Relaxed structures: amorphous SiO2/HfO2 with an oxide layer of 75% Zr and 25% Te

Each slab has the added oxide between SiO2 below and HfO2 above. Learned potentials melted, quenched and relaxed it. DFT then relaxed only its middle, for up to 12 steps.

A slab (Hf24O112Si24Te2Zr6), relaxed in r2SCAN:
168
Lattice="10.5 0 0 0 10.5 0 0 0 29" pbc="T T F"
O 4.412 6.795 5.025
O 7.144 5.593 5.126
O 6.762 8.245 5.165
O 9.366 8.758 5.173
O 7.743 0.365 5.359
O 1.712 7.989 5.355
Si 6.051 6.814 5.54
O 9.973 4.476 5.608
O 1.966 5.513 5.561
Si 2.872 6.86 5.746
Si 7.913 9.271 5.754
O 7.751 3.126 5.904
Si 8.308 4.665 5.93
O 5.55 1.588 6.035
Si 0.274 8.526 5.993
Si 7.18 1.645 6.234
Si 0.908 4.649 6.467
O 0.64 10.018 6.484
O 3.124 0.401 6.586
O 1.903 3.441 6.99
Si 4.538 0.977 7.153
O 5.881 6.712 7.152
O 10.245 7.582 7.193
O 8.402 5.485 7.327
O 3.268 7.054 7.324
O 7.734 9.245 7.403
Si 1.796 0.036 7.456
O 4.245 4.676 7.528
O 7.498 1.3 7.812
O 0.429 5.288 7.9
Si 4.544 6.226 7.91
Si 3.195 3.532 8.002
Si 9.655 6.299 7.978
O 5.365 10.351 8.003
O 4.045 2.17 8.111
O 1.057 1.199 8.35
Si 6.973 10.341 8.361
O 2.264 9.379 8.501
O 4.593 6.712 9.437
O 2.842 3.974 9.539
O 9.061 6.498 9.475
O 9.428 0.31 9.609
Si 0.385 0.963 9.768
O 7.096 10.128 9.964
O 7.96 4.036 10.133
Si 2.065 9.105 10.11
O 1.181 7.769 10.329
O 0.388 2.395 10.466
Si 8.13 5.616 10.501
O 1.232 10.401 10.639
O 6.646 6.111 10.762
Si 8.504 10.198 10.803
O 4.892 3.086 10.95
Si 3.522 3.969 11.021
Si 5.113 6.545 10.959
O 3.293 9.059 11.153
Te 6.819 2.837 11.268
O 8.947 8.787 11.365
O 4.028 5.448 11.556
O 9.018 5.921 11.854
Zr 0.011 7.69 11.917
O 5.258 7.843 11.908
O 8.601 0.769 12.042
Si 0.849 2.674 11.979
O 2.343 3.336 11.977
O 10.234 3.692 12.507
Si 4.182 8.921 12.516
O 7.054 3.796 12.751
O 0.596 1.328 12.87
O 4.606 10.427 12.96
Si 9.72 5.069 13.085
O 0.533 6.025 13.215
O 1.232 8.391 13.196
Si 9.603 0.83 13.388
O 3.749 8.145 13.929
O 9.501 9.921 14.14
O 3.467 2.123 14.238
Si 4.584 0.957 14.274
O 9.067 2.021 14.334
Zr 2.126 6.917 14.321
O 6.023 1.674 14.363
O 8.852 5.093 14.381
O 2.757 4.968 14.648
Te 2.039 3.257 15.039
Zr 7.532 2.26 15.477
O 4.34 10.499 15.555
O 9.546 7.515 15.898
Zr 9.407 9.543 16.145
O 0.43 4.376 16.234
O 2.247 7.574 16.153
O 7.696 0.401 16.311
Zr 9.249 5.583 16.273
Zr 4.123 8.706 16.269
O 0.434 0.302 16.371
O 7.477 4.083 16.357
O 5.683 7.588 16.436
O 2.647 3.041 16.8
O 2.762 9.23 17.931
O 5.619 2.245 18.047
O 8.122 2.24 18.028
O 8.015 5.927 17.973
O 7.992 9.1 17.983
Hf 1.395 4.138 18.133
O 2.654 5.782 18.112
O 0.096 5.925 18.079
O 0.12 9.07 18.09
O 5.365 9.448 18.056
Hf 1.29 0.359 18.178
Hf 6.917 0.495 18.286
O 0.487 2.249 18.287
Hf 6.839 4.017 18.314
O 5.507 5.642 18.251
Hf 1.581 7.484 18.345
Hf 6.608 7.49 18.266
O 3.027 0.732 19.355
O 3.028 3.792 19.49
Hf 4.324 2.262 19.629
Hf 9.452 2.275 19.593
Hf 4.068 5.668 19.603
Hf 4.101 9.364 19.626
Hf 9.336 5.832 19.68
Hf 9.306 9.144 19.669
O 8.27 0.459 19.779
O 8.263 4.05 19.761
O 2.997 7.565 19.807
O 8.17 7.487 19.945
O 0.279 0.374 20.001
O 0.278 4.106 20.011
O 5.483 7.612 19.985
O 5.54 0.493 20.093
O 5.532 3.964 20.116
O 0.29 7.497 20.085
O 4.381 2.259 21.745
O 9.635 2.258 21.721
O 4.38 5.758 21.743
O 9.633 5.756 21.721
O 4.38 9.258 21.744
O 9.633 9.257 21.721
O 1.663 2.251 21.93
O 6.908 2.26 21.928
O 1.662 5.753 21.927
O 6.907 5.758 21.929
O 1.662 9.253 21.93
O 6.905 9.259 21.931
Hf 0.548 0.502 22.209
Hf 5.792 0.509 22.226
Hf 0.548 4.002 22.206
Hf 5.792 4.008 22.227
Hf 0.547 7.503 22.206
Hf 5.792 7.507 22.226
Hf 3.128 2.252 23.328
Hf 8.385 2.257 23.308
Hf 3.127 5.752 23.325
Hf 8.385 5.756 23.308
Hf 3.128 9.252 23.328
Hf 8.384 9.257 23.308
O 1.98 0.502 23.748
O 4.423 0.506 23.7
O 7.237 0.51 23.743
O 9.675 0.507 23.676
O 1.98 4.002 23.743
O 4.423 4.006 23.702
O 7.238 4.009 23.744
O 9.678 4.004 23.676
O 1.98 7.502 23.744
O 4.423 7.504 23.701
O 7.238 7.507 23.742
O 9.677 7.507 23.675

A slab (Hf24O112Si24Te2Zr6), relaxed in r2SCAN:
168
Lattice="10.5 0 0 0 10.5 0 0 0 29" pbc="T T F"
O 4.008 6.889 5.032
O 0.987 2.714 5.17
O 1.86 5.415 5.158
O 1.375 8.033 5.216
O 0.278 0.039 5.362
O 5.607 4.732 5.402
O 6.736 7.254 5.417
Si 2.464 6.873 5.629
O 9.162 8.438 5.57
Si 5.41 6.345 5.726
O 5.872 1.86 5.753
Si 0.933 4.253 5.791
O 9.908 4.815 5.897
Si 0.179 8.973 5.869
Si 1.073 1.298 6.021
O 6.916 9.828 6.015
O 2.594 0.757 6.243
Si 6.163 3.413 6.219
O 7.766 3.491 6.238
Si 7.649 8.38 6.207
Si 6.219 0.589 6.75
Si 8.824 4.387 7.037
O 2.664 7.051 7.249
O 1.383 4.031 7.321
O 5.21 6.527 7.325
O 4.829 0.07 7.446
O 0.377 8.959 7.467
O 0.527 1.597 7.551
Si 3.307 0.58 7.698
O 5.564 3.476 7.72
O 8.032 5.595 7.717
O 7.77 8.082 7.818
O 7.292 1.156 7.862
Si 3.836 6.4 8.176
O 3.392 2.081 8.32
Si 0.557 3.048 8.3
O 9.531 3.603 8.278
O 3.46 4.846 8.298
Si 4.21 3.451 8.584
Si 8.257 6.858 8.715
O 2.446 10.055 8.66
Si 10.14 9.016 8.931
O 9.081 10.259 8.945
O 9.712 7.425 9.156
O 3.844 7.543 9.343
Si 7.735 0.566 9.351
Si 3.338 9.083 9.723
O 0.979 2.966 9.841
O 7.343 6.746 10.022
O 4.574 10.057 10.036
O 7.519 2.019 10.077
O 4.964 3.331 10.058
O 0.415 9.346 10.299
O 7.056 10.044 10.505
Si 6.411 2.99 10.785
Te 6.55 8.072 11.222
O 2.688 8.843 11.184
O 7.162 4.342 11.264
Si 0.574 3.418 11.36
O 1.056 4.972 11.485
O 9.493 3.321 11.75
Si 1.156 9.008 11.689
Zr 5.021 0.365 11.789
O 5.971 2.119 12.082
Si 8.425 4.425 12.311
O 0.684 7.595 12.285
O 1.282 2.397 12.354
O 9.28 5.792 12.377
O 3.38 0.955 12.551
Si 0.385 6.032 12.555
O 7.612 7.843 12.633
O 1.07 10.237 12.747
O 5.43 9.349 12.949
Si 1.882 1.123 13.137
O 7.76 4.233 13.791
O 0.968 5.598 13.989
Te 6.003 3.218 14.555
O 2.003 1.459 14.693
O 5.508 5.056 14.67
Zr 5.42 8.725 14.902
O 9.189 6.58 15.431
O 3.767 7.161 15.487
O 3.85 9.86 15.48
O 4.289 3.068 15.576
Zr 7.524 5.732 15.726
O 6.502 10.064 15.678
Hf 0.283 5.492 15.841
O 9.589 3.792 15.888
Zr 3.834 5.22 16.104
O 6.338 7.282 16.067
Hf 3.255 1.275 16.237
O 6.998 3.571 16.18
O 8.251 1.357 16.603
O 2.025 4.543 16.62
O 1.248 7.234 16.604
Si 8.503 2.928 16.707
Hf 2.822 8.539 16.73
O 1.881 10.341 16.912
Hf 6.794 0.278 17.517
O 4.976 1.151 17.693
O 7.505 5.72 17.752
O 2.664 2.252 17.879
O 4.632 5.562 17.876
O 4.54 8.596 17.912
O 10.296 5.367 18.023
O 8.516 3.349 18.244
O 7.222 8.91 18.195
Hf 6.207 7.186 18.32
O 10.081 8.968 18.33
O 0.149 1.901 18.457
Hf 1.218 3.719 18.584
Hf 0.684 7.116 18.614
Hf 0.926 0.061 18.698
O 2.148 8.542 18.805
O 2.086 5.792 19.176
O 7.834 0.494 19.33
Zr 3.976 1.9 19.57
Zr 8.625 5.164 19.657
O 2.586 0.298 19.814
Hf 8.966 2.088 19.825
Hf 3.858 5.204 19.836
Hf 8.671 8.96 19.754
Hf 3.856 9.104 19.818
O 7.574 7.097 19.87
O 2.612 3.51 19.971
O 4.824 7.152 20.119
O 5.08 0.129 20.219
O 5.055 3.591 20.153
O 10.361 3.788 20.191
O 10.152 0.118 20.312
O 10.095 7.196 20.259
O 7.765 3.656 20.462
O 3.843 1.908 21.898
O 9.093 1.911 21.887
O 3.842 5.407 21.898
O 9.097 5.413 21.884
O 3.839 8.915 21.899
O 9.093 8.922 21.884
O 1.125 1.912 22.09
O 6.371 1.909 22.092
O 1.125 5.409 22.086
O 6.371 5.412 22.084
O 1.122 8.914 22.091
O 6.368 8.912 22.085
Hf 0.008 0.164 22.372
Hf 5.254 0.161 22.381
Hf 0.01 3.66 22.369
Hf 5.257 3.66 22.378
Hf 0.012 7.161 22.367
Hf 5.256 7.161 22.379
Hf 2.594 1.909 23.484
Hf 7.848 1.91 23.474
Hf 2.593 5.407 23.482
Hf 7.847 5.412 23.469
Hf 2.592 8.911 23.485
Hf 7.846 8.912 23.47
O 9.142 0.164 23.847
O 9.141 3.663 23.84
O 9.144 7.164 23.837
O 1.447 0.162 23.905
O 3.89 0.16 23.86
O 6.7 0.159 23.903
O 1.446 3.661 23.905
O 3.891 3.656 23.854
O 6.701 3.664 23.9
O 1.449 7.158 23.9
O 3.891 7.159 23.854
O 6.702 7.163 23.898

A slab (Hf24O112Si24Te2Zr6), relaxed in r2SCAN:
168
Lattice="10.5 0 0 0 10.5 0 0 0 29" pbc="T T F"
O 7.545 0.778 5.156
O 10.329 0.141 5.272
O 1.851 8.677 5.384
O 4.796 1.503 5.5
O 2.276 0.732 5.65
O 2.401 5.958 5.602
O 6.737 3.185 5.668
Si 8.825 0.057 5.885
Si 6.364 1.635 5.913
O 4.416 7.71 5.885
O 8.548 8.969 5.88
Si 2.773 7.508 6.037
Si 1.202 10.078 5.977
O 6.147 5.694 6.08
O 2.776 3.269 6.16
Si 3.366 1.736 6.267
O 0.393 4.509 6.616
Si 2.027 4.667 6.57
Si 6.69 4.343 6.78
O 9.346 6.672 6.821
Si 5.548 6.995 6.841
Si 8.456 7.984 7.145
O 8.212 4.478 7.323
O 8.913 0.657 7.417
Si 9.656 5.201 7.432
O 6.854 7.806 7.353
O 6.475 1.238 7.495
O 2.497 7.604 7.637
O 0.888 9.844 7.568
O 3.584 1.217 7.782
O 5.593 3.934 7.923
O 2.55 5.073 8.058
O 4.798 6.534 8.202
O 9.142 8.653 8.45
Si 7.773 1.135 8.479
Si 3.217 6.475 8.548
Si 0.05 9.358 8.87
O 10.115 5.268 8.979
O 7.491 2.545 9.292
Si 5.901 3.075 9.331
Si 3.533 0.985 9.354
O 3.593 9.85 9.488
O 7.255 10.463 9.511
O 10.178 0.294 9.614
O 4.812 1.937 9.747
O 2.124 1.407 10.042
O 3.074 7.115 10.002
O 1.142 8.756 9.959
O 10.457 2.85 10.266
Si 0.075 4.462 10.347
Si 2.773 8.687 10.303
Si 0.563 1.335 10.543
O 5.8 4.13 10.577
O 1.579 4.864 10.774
Si 6.875 10.131 11.062
Te 8.317 6.596 11.297
O 6.252 8.569 11.354
O 9.575 5.102 11.477
O 5.477 0.238 11.739
O 3.414 8.885 11.791
O 3.473 3.321 11.931
Si 4.861 4.224 11.901
O 9.446 7.919 11.929
O 8.174 10.458 11.898
O 0.392 0.799 12.047
Si 2.579 4.717 12.043
O 3.973 5.616 11.964
Si 4.949 9.24 12.252
O 7.622 5.948 12.866
Zr 9.81 9.78 12.874
O 5.738 4.011 13.205
O 1.747 4.947 13.383
O 5.064 9.021 13.825
O 0.873 8.97 13.911
O 7.872 3.034 14.401
Zr 8.707 5.223 14.495
O 8.608 10 14.502
Si 6.347 3.646 14.634
O 2.179 2.933 15.042
Si 1.609 4.444 14.956
O 8.955 7.04 14.966
O 10.478 4.608 15.178
O 5.479 2.518 15.342
Te 1.098 7.84 15.422
O 6.801 4.976 15.493
Zr 8.006 1.295 15.582
O 2.904 8.247 15.816
Hf 4.754 9.061 15.795
O 2.508 5.362 15.918
Zr 8.182 8.599 16.04
O 3.646 0.253 16.118
O 6.584 10.288 16.123
O 9.803 1.169 16.185
Zr 3.638 2.245 16.184
O 6.371 7.656 16.285
O 10.328 8.936 16.393
O 7.618 1.863 17.507
O 4.011 3.689 17.588
Zr 6.717 5.948 17.597
O 8.56 7.056 17.636
O 1.69 1.492 17.723
Hf 10.414 0.206 17.817
O 8.309 4.503 17.845
O 1.13 6.756 17.79
O 4.746 6.317 17.915
O 8.354 9.7 17.905
O 4.801 1.394 17.995
O 1.125 4.21 18.011
Hf 2.866 5.429 17.977
O 4.81 9.255 17.972
O 1.54 9.486 18.055
Hf 6.5 0.271 18.304
Hf 10.039 5.507 18.34
Hf 3.154 0.15 18.411
O 9.957 1.728 19.135
Hf 8.143 2.95 19.279
Hf 1.286 2.773 19.394
Hf 4.74 2.902 19.436
O 6.688 6.98 19.377
Hf 1.284 8.045 19.445
Hf 8.392 8.225 19.433
O 2.97 6.874 19.548
Hf 4.779 7.833 19.456
O 6.402 4.196 19.654
O 3.037 1.628 19.819
O 6.585 1.662 19.775
O 3.034 4.213 19.844
O 10.005 6.905 19.78
O 10.103 9.47 19.789
O 9.947 4.169 19.897
O 6.603 9.435 19.876
O 3.144 9.339 19.954
O 1.286 3.037 21.534
O 4.787 3.036 21.531
O 8.29 3.038 21.529
O 1.279 8.288 21.527
O 4.788 8.287 21.527
O 8.298 8.288 21.527
O 1.286 0.315 21.721
O 4.787 0.312 21.722
O 8.289 0.315 21.718
O 1.285 5.563 21.723
O 4.786 5.561 21.724
O 8.287 5.564 21.718
Hf 3.034 4.447 22.017
Hf 6.537 4.448 22.013
Hf 10.035 4.446 22.014
Hf 3.034 9.701 22.01
Hf 6.54 9.699 22.008
Hf 10.037 9.696 22.012
Hf 1.286 1.781 23.116
Hf 4.788 1.783 23.113
Hf 8.289 1.782 23.112
Hf 1.284 7.035 23.111
Hf 4.787 7.034 23.11
Hf 8.289 7.034 23.109
O 3.037 0.635 23.537
O 6.538 0.634 23.536
O 10.037 0.631 23.539
O 3.037 3.077 23.489
O 6.539 3.076 23.484
O 10.033 3.074 23.488
O 3.035 5.888 23.538
O 6.537 5.886 23.537
O 10.034 5.882 23.539
O 3.033 8.327 23.478
O 6.54 8.327 23.478
O 10.038 8.326 23.489

A slab (Hf24O112Si24Te2Zr6), relaxed in r2SCAN:
168
Lattice="10.5 0 0 0 10.5 0 0 0 29" pbc="T T F"
O 3.939 5.173 5.099
O 6.318 6.711 5.076
O 1.421 1.264 5.33
O 8.316 8.392 5.254
O 9.181 1.003 5.396
O 1.202 4.577 5.394
O 3.978 0.631 5.531
O 0.269 9.429 5.53
O 8.992 4.563 5.592
O 10.44 6.802 5.602
O 5.67 9.144 5.562
O 6.534 1.057 5.755
Si 5.37 5.598 5.768
Si 6.825 8.054 5.837
Si 0.126 0.5 5.913
O 6.305 4.277 5.924
Si 2.709 4.539 5.987
Si 9.786 8.22 5.961
Si 10.389 5.257 6.075
Si 5.329 0.082 6.205
Si 2.78 1.459 6.199
O 3.137 3.019 6.284
Si 7.97 1.132 6.477
Si 7.769 4.099 6.582
O 8.038 2.604 7.112
O 4.993 6.322 7.168
O 2.613 5.385 7.371
O 0.086 0.824 7.526
O 7.034 8.044 7.466
O 9.595 8.329 7.576
O 8.042 10.459 7.589
O 2.591 0.856 7.7
O 10.423 5.112 7.709
O 5.168 0.045 7.828
O 7.86 4.992 7.932
Si 3.793 6.082 8.211
Si 8.206 8.943 8.155
Si 1.27 0.757 8.627
Si 9.235 4.966 8.801
O 3.603 7.556 8.957
Si 5.126 0.804 9.244
O 4.657 2.353 9.302
O 4.253 5.007 9.342
O 9.313 3.528 9.539
O 0.987 2.018 9.6
O 1.335 9.96 9.58
O 7.988 8.717 9.724
O 6.64 0.848 9.763
O 9.252 6.117 9.92
O 4.155 10.245 10.018
Si 4.049 8.606 10.15
Si 4.431 3.676 10.25
Si 10.065 2.345 10.303
O 9.214 0.956 10.356
O 5.514 8.187 10.722
O 1.159 5.54 10.792
O 0.216 8.05 10.89
Si 7.692 0.807 10.969
O 3.047 3.341 11.032
Si 10.365 6.481 11.046
Si 1.327 9.184 11.001
Si 7.093 8.517 11.08
O 2.82 8.55 11.248
O 5.563 3.987 11.385
O 10.444 2.912 11.799
O 7.356 9.96 11.799
O 7.649 2.058 11.941
O 7.553 7.425 12.142
Zr 1.936 4.425 12.21
O 0.96 10.155 12.28
O 5.223 1.441 12.522
O 9.92 6.232 12.572
O 3.171 5.812 12.934
Zr 6.419 3.149 13.001
Te 3.504 1.145 13.089
Si 9.822 2.997 13.361
Te 4.787 6.591 13.566
O 3.148 2.939 13.667
O 8.383 3.651 13.659
Si 0.14 10.32 13.684
O 9.96 1.371 13.813
O 0.573 4.037 13.781
Zr 8.758 7.31 13.814
O 9.546 9.162 13.842
O 5.355 4.93 14.334
O 3.815 0.285 14.752
O 5.634 2.523 14.892
O 7.075 6.873 14.903
O 1.05 10.439 15.043
O 4.091 7.297 15.132
O 9.845 6.414 15.37
Hf 3.874 3.616 15.562
Hf 0.55 4.915 15.723
O 2.55 5.14 15.732
O 10.214 3.096 15.805
Zr 10.311 1.25 16.209
O 8.18 0.75 16.286
O 2.664 2.3 16.279
Hf 6.599 5.718 16.443
Hf 6.649 1.986 16.503
O 7.534 3.764 16.53
Zr 3.021 0.379 16.651
O 1.267 7.261 16.944
Zr 3.161 6.91 16.97
O 4.971 4.37 17.095
O 4.851 1.209 17.404
O 8.234 6.049 17.494
O 9.222 9.017 17.547
O 3.64 8.937 17.598
O 1.236 0.663 17.694
O 0.032 4.861 17.724
O 5.379 6.839 17.674
Hf 9.886 7.188 17.688
O 9.551 1.911 18.021
Hf 8.541 4.02 18.321
Hf 8.376 0.047 18.407
O 7.126 1.99 18.562
O 2.832 5.64 18.599
O 6.604 9.854 18.933
O 6.895 4.7 19.102
Hf 5.006 8.68 19.127
Hf 4.992 5.132 19.183
Hf 5.362 1.52 19.427
Hf 0.479 1.716 19.435
O 1.78 3.166 19.473
Hf 1.097 5.01 19.509
O 10.193 6.658 19.574
O 4.513 3.254 19.837
O 9.634 0.103 19.904
O 9.741 3.471 19.915
O 4.218 10.407 19.879
O 4.53 6.954 19.992
O 0.427 1.616 21.544
O 5.678 1.617 21.546
O 0.428 5.125 21.542
O 5.678 5.122 21.546
O 0.429 8.623 21.543
O 5.678 8.623 21.546
O 3.151 1.626 21.739
O 8.4 1.627 21.739
O 3.151 5.125 21.74
O 8.399 5.126 21.738
O 3.151 8.625 21.739
O 8.402 8.624 21.739
Hf 4.265 3.376 22.032
Hf 9.514 3.377 22.029
Hf 4.266 6.877 22.029
Hf 9.516 6.876 22.027
Hf 4.266 10.375 22.029
Hf 9.516 10.376 22.027
Hf 1.68 1.623 23.128
Hf 6.93 1.623 23.13
Hf 1.679 5.125 23.128
Hf 6.931 5.125 23.13
Hf 1.68 8.624 23.128
Hf 6.932 8.624 23.129
O 0.387 3.377 23.498
O 5.637 3.375 23.503
O 0.386 6.877 23.5
O 5.637 6.879 23.502
O 0.387 10.375 23.5
O 5.638 10.376 23.502
O 2.828 3.375 23.556
O 8.078 3.376 23.555
O 2.828 6.874 23.553
O 8.079 6.873 23.554
O 2.827 10.375 23.552
O 8.079 10.374 23.552

A slab (Hf24O112Si24Te2Zr6), relaxed in r2SCAN:
168
Lattice="10.5 0 0 0 10.5 0 0 0 30" pbc="T T F"
O 1.486 5.811 5.425
O 1.448 0.438 5.719
O 2.027 2.975 5.681
O 0.643 8.482 5.782
O 9.312 0.175 6.1
O 3.98 1.221 6.097
Si 1.259 4.335 6.139
O 10.128 4.132 6.178
O 6.756 0.891 6.262
Si 1.515 7.2 6.335
O 5.111 9.277 6.343
Si 0.287 9.986 6.341
Si 2.407 1.551 6.415
O 3.102 7.544 6.548
Si 5.26 0.381 6.667
Si 8.188 0.898 7.074
Si 4.492 8.036 7.226
O 8.543 2.497 7.401
Si 9.067 4.085 7.434
O 7.865 5.227 7.355
O 5.612 6.841 7.422
O 1.867 4.511 7.642
O 0.76 6.857 7.741
O 2.063 1.444 8.045
O 0.387 9.993 7.964
Si 6.961 6.324 8.22
O 5.217 0.581 8.268
O 8.077 10.421 8.419
Si 0.943 5.465 8.562
O 10.018 4.666 8.685
O 7.754 7.709 8.653
O 4.125 8.691 8.683
Si 0.948 0.635 8.966
Si 7.767 9.15 9.402
Si 4.861 9.972 9.376
O 10.159 1.561 9.536
O 6.686 5.562 9.627
O 6.291 9.447 9.944
O 1.373 5.78 10.046
O 8.314 3.52 10.332
O 1.72 0.366 10.354
O 8.804 9.005 10.634
Si 9.617 2.586 10.707
Si 7.02 4.453 10.748
O 5.667 3.542 10.776
O 4.104 10.091 10.757
O 0.476 3.416 11.08
Si 1.343 4.752 11.287
Si 2.954 0.449 11.419
O 2.948 4.484 11.437
O 3.745 1.873 11.606
Si 5.169 2.546 11.954
O 9.136 1.914 12.129
O 7.213 5.152 12.22
O 6.469 1.652 12.294
Si 8.965 8.851 12.257
O 0.802 5.538 12.551
O 9.806 7.534 12.697
O 9.919 10.053 12.726
O 2.387 10.406 12.806
O 7.495 8.826 12.949
Te 3.72 5.048 13.092
Si 7.838 1.876 13.176
O 4.872 3.528 13.273
Si 10.355 6.324 13.591
Zr 0.648 0.649 13.764
Si 7.611 4.873 13.816
O 7.753 3.281 13.935
O 2.373 4.027 13.891
O 9.075 5.497 14.11
O 5.137 0.002 14.153
O 7.938 0.748 14.304
O 2.911 8.001 14.391
Zr 6.843 9.625 14.639
O 2.591 1.292 14.834
O 10.458 2.066 14.949
O 6.528 5.385 14.92
O 0.849 6.543 14.879
Hf 3.468 9.869 14.956
O 0.838 9.751 15.147
O 3.58 5.65 15.429
Si 2.404 6.865 15.398
O 8.646 8.56 15.443
Hf 3.009 3.041 15.499
O 5.101 8.55 15.754
O 4.767 3.397 16.305
Te 10.181 8.866 16.4
Hf 5.413 5.198 16.588
Zr 10.284 2.21 16.887
O 1.69 3.353 16.921
O 2.285 7.234 16.939
O 3.154 10.308 16.91
O 9.603 0.095 17.064
O 8.754 3.35 17.109
O 6.758 9.809 17.171
Si 5.656 8.595 17.254
O 6.412 7.158 17.516
O 6.386 4.709 18.338
O 3.862 5.205 18.508
O 4.497 8.626 18.461
O 1.29 1.564 18.581
O 9.267 8.543 18.683
Zr 8.089 10.459 18.688
Hf 2.731 0.06 18.765
O 3.831 1.899 18.793
O 1.286 5.239 18.77
O 9.247 1.735 18.857
Hf 2.424 3.484 18.898
O 8.931 5.311 18.935
Zr 2.458 6.894 18.905
O 1.634 8.814 18.888
Hf 7.906 3.398 19
O 6.741 1.468 19.133
Zr 7.877 7.029 19.107
O 6.96 9.063 19.714
Hf 5.166 5.1 20.147
Hf 5.147 1.875 20.279
Hf 10.425 5.233 20.312
Hf 0.112 8.77 20.327
Hf 0.076 1.612 20.365
O 1.108 3.408 20.426
O 6.348 6.727 20.396
Hf 5.214 8.527 20.378
O 6.355 3.526 20.54
O 1.085 6.97 20.514
O 1.253 0.004 20.628
O 3.825 6.951 20.636
O 4.186 10.411 20.558
O 9.085 3.481 20.745
O 3.794 3.55 20.699
O 9.14 10.43 20.678
O 9.094 7.032 20.812
O 4.996 1.712 22.416
O 10.243 1.721 22.404
O 5 5.215 22.414
O 10.245 5.219 22.408
O 5 8.707 22.419
O 10.247 8.716 22.409
O 2.469 1.707 22.6
O 7.716 1.722 22.608
O 2.47 5.207 22.602
O 7.718 5.224 22.613
O 2.474 8.706 22.607
O 7.718 8.719 22.611
Hf 3.586 3.459 22.894
Hf 8.831 3.471 22.893
Hf 3.588 6.955 22.897
Hf 8.833 6.97 22.897
Hf 3.586 10.458 22.899
Hf 8.831 10.471 22.891
Hf 0.996 1.709 23.988
Hf 6.247 1.717 24.002
Hf 0.997 5.207 23.992
Hf 6.247 5.217 24.004
Hf 0.998 8.708 23.993
Hf 6.249 8.714 24.006
O 2.145 3.456 24.415
O 4.953 3.466 24.371
O 7.396 3.468 24.424
O 10.204 3.467 24.364
O 2.143 6.954 24.416
O 4.95 6.959 24.379
O 7.395 6.971 24.43
O 10.202 6.965 24.37
O 2.141 10.457 24.416
O 4.95 10.464 24.378
O 7.393 10.468 24.421
O 10.2 10.471 24.363
